Relaxed surfaces of OsPt3Sn2Te6 (P-3m1)

Miller indices refer to the conventional cell with roughly a = 7.9 Å, c = 5.3 Å. A slab's termination, or an adsorbate's site, needn't be the most stable one. Unless it was free, the lattice is the bulk crystal's, which may come from another functional.

A (0001) slab (2 Os, 6 Pt, 4 Sn and 12 Te atoms), relaxed in r2SCAN+rVV10:
24
Lattice="7.9352 0 0 -3.9676 6.872 0 0 0 22.8503" pbc="T T F"
Te 1.959 1.131 7.315
Te 5.976 1.131 7.315
Te 3.968 4.61 7.315
Sn 0 4.581 7.356
Os 0 0 8.722
Pt 3.968 0.044 8.706
Pt 2.022 3.414 8.706
Pt 5.913 3.414 8.706
Te 0 2.303 10.06
Te -1.973 5.721 10.06
Te 1.973 5.721 10.06
Sn 3.968 2.291 10.311
Sn 0 4.581 12.54
Te 1.994 1.151 12.79
Te 5.941 1.151 12.79
Te 3.968 4.569 12.79
Os 0 0 14.128
Pt -1.946 3.458 14.144
Pt 1.946 3.458 14.144
Pt 0 6.828 14.144
Te 0 2.262 15.535
Sn 3.968 2.291 15.495
Te -2.009 5.741 15.535
Te 2.009 5.741 15.535

A (0001) slab with O added as an adsorbate (1 O, 2 Os, 6 Pt, 4 Sn and 12 Te atoms), relaxed in RPBE with the first 12 atoms held:
25
Lattice="7.9352 0 0 -3.9676 6.872 0 0 0 22.9372" pbc="T T F"
Te 1.957 1.13 5.918
Te 5.978 1.13 5.918
Sn 0 4.581 5.932
Te 3.968 4.613 5.918
Os 0 0 7.352
Pt 3.968 0.055 7.351
Pt 2.031 3.409 7.351
Pt 5.904 3.409 7.351
Te 0 2.292 8.744
Te -1.983 5.726 8.744
Te 1.983 5.726 8.744
Sn 3.968 2.291 9.056
Te 6.104 1.264 11.581
Sn 0.108 4.801 11.624
Te 3.983 4.625 11.696
Te 2.073 1.234 11.775
Pt -1.899 3.513 13.03
Os 0.03 0.063 13.081
Pt 4.128 0.176 13.092
Pt 2.032 3.518 13.19
Te 0.018 2.324 14.526
Te -2.151 5.672 14.6
Te 2.007 5.859 14.566
Sn 4.113 2.78 14.941
O 4.697 4.504 15.911

A (0001) slab with O added as an adsorbate (1 O, 2 Os, 6 Pt, 4 Sn and 12 Te atoms), relaxed in RPBE with the first 12 atoms held:
25
Lattice="7.9352 0 0 -3.9676 6.872 0 0 0 22.9372" pbc="T T F"
Te 1.957 1.13 5.918
Te 5.978 1.13 5.918
Sn 0 4.581 5.932
Te 3.968 4.613 5.918
Os 0 0 7.352
Pt 3.968 0.055 7.351
Pt 2.031 3.409 7.351
Pt 5.904 3.409 7.351
Te 0 2.292 8.744
Te -1.983 5.726 8.744
Te 1.983 5.726 8.744
Sn 3.968 2.291 9.056
Te 1.991 1.149 11.642
Te 5.945 1.149 11.642
Sn 0 4.581 11.632
Te 3.968 4.573 11.642
Os 0 0 13.052
Pt 3.968 0.026 13.097
Pt 2.007 3.423 13.097
Pt 5.928 3.423 13.097
Te 0 2.258 14.494
Te -2.012 5.743 14.494
Te 2.012 5.743 14.494
Sn 3.968 2.291 14.753
O 3.968 2.291 16.622

A (0001) slab (2 Os, 6 Pt, 4 Sn and 12 Te atoms), relaxed in RPBE with the first 12 atoms held:
24
Lattice="7.9352 0 0 -3.9676 6.872 0 0 0 22.9372" pbc="T T F"
Te 1.957 1.13 5.918
Te 5.978 1.13 5.918
Sn 0 4.581 5.932
Te 3.968 4.613 5.918
Os 0 0 7.352
Pt 3.968 0.055 7.351
Pt 2.031 3.409 7.351
Pt 5.904 3.409 7.351
Te 0 2.292 8.744
Te -1.983 5.726 8.744
Te 1.983 5.726 8.744
Sn 3.968 2.291 9.056
Sn -0.006 4.565 11.36
Te 1.98 1.13 11.67
Te 5.942 1.131 11.672
Te 3.961 4.562 11.673
Pt -1.946 3.445 13.064
Pt 1.932 3.444 13.063
Pt -0.007 6.802 13.063
Os 3.961 6.856 13.067
Te -0.007 2.24 14.494
Sn 3.96 2.271 14.495
Te -2.019 5.727 14.495
Te 2.006 5.725 14.496

A (0001) slab with O2H added as an adsorbate (1 H, 2 O, 2 Os, 6 Pt, 4 Sn and 12 Te atoms), relaxed in RPBE with the first 12 atoms held:
27
Lattice="7.9352 0 0 -3.9676 6.872 0 0 0 22.9372" pbc="T T F"
Te 1.957 1.13 5.918
Te 5.978 1.13 5.918
Sn 0 4.581 5.932
Te 3.968 4.613 5.918
Os 0 0 7.352
Pt 3.968 0.055 7.351
Pt 2.031 3.409 7.351
Pt 5.904 3.409 7.351
Te 0 2.292 8.744
Te -1.983 5.726 8.744
Te 1.983 5.726 8.744
Sn 3.968 2.291 9.056
Sn -0.01 4.554 11.542
Te 1.986 1.142 11.682
Te 5.946 1.139 11.68
Te 3.965 4.576 11.681
Pt -1.982 3.437 13.129
Pt 1.972 3.441 13.126
Pt -0.001 6.841 13.117
Os 3.966 6.867 13.1
Te -0.003 2.254 14.53
Te -2.016 5.739 14.532
Te 2.014 5.741 14.532
Sn 3.961 2.259 14.619
O 3.943 2.059 16.707
O 3.948 3.459 17.205
H 3.096 3.469 17.682
